Relaxed crystal structures

VPt3 (I4/mmm), relaxed in PBE:
{"group": "I4/mmm", "cell": {"a": 3.888, "c": 7.92}, "sites": [["V", "2a", 0, 0, 0], ["Pt", "2b", 0, 0, 0.5], ["Pt", "4d", 0, 0.5, 0.25]]}

ZrIn3 (I4/mmm), relaxed in PBE:
{"group": "I4/mmm", "cell": {"a": 4.29, "c": 9.945}, "sites": [["Zr", "2a", 0, 0, 0], ["In", "2b", 0, 0, 0.5], ["In", "4d", 0, 0.5, 0.25]]}

Ta2OsIr (I4/mmm), relaxed in PBE:
{"group": "I4/mmm", "cell": {"a": 4.189, "c": 7.397}, "sites": [["Os", "2a", 0, 0, 0], ["Ir", "2b", 0, 0, 0.5], ["Ta", "4d", 0, 0.5, 0.25]]}

TaVOs2 (Fm-3m), relaxed in PBE:
{"group": "Fm-3m", "cell": {"a": 6.225}, "sites": [["Ta", "4a", 0, 0, 0], ["V", "4b", 0.5, 0.5, 0.5], ["Os", "8c", 0.25, 0.25, 0.25]]}

Ti2RhIr (I4/mmm), relaxed in PBE:
{"group": "I4/mmm", "cell": {"a": 4.178, "c": 6.89}, "sites": [["Rh", "2a", 0, 0, 0], ["Ir", "2b", 0, 0, 0.5], ["Ti", "4d", 0, 0.5, 0.25]]}

Ta2RuOs (I4/mmm), relaxed in PBE:
{"group": "I4/mmm", "cell": {"a": 4.336, "c": 6.861}, "sites": [["Os", "2a", 0, 0, 0], ["Ru", "2b", 0, 0, 0.5], ["Ta", "4d", 0, 0.5, 0.25]]}

Nb2RuIr (I4/mmm), relaxed in PBE:
{"group": "I4/mmm", "cell": {"a": 4.149, "c": 7.456}, "sites": [["Ru", "2a", 0, 0, 0], ["Ir", "2b", 0, 0, 0.5], ["Nb", "4d", 0, 0.5, 0.25]]}

Ti2OsPt (I4/mmm), relaxed in PBE:
{"group": "I4/mmm", "cell": {"a": 4.216, "c": 6.902}, "sites": [["Os", "2a", 0, 0, 0], ["Pt", "2b", 0, 0, 0.5], ["Ti", "4d", 0, 0.5, 0.25]]}

Rh2NbSn (I4/mmm), relaxed in PBE:
{"group": "I4/mmm", "cell": {"a": 4.12, "c": 7.742}, "sites": [["Nb", "2a", 0, 0, 0], ["Sn", "2b", 0, 0, 0.5], ["Rh", "4d", 0, 0.5, 0.25]]}
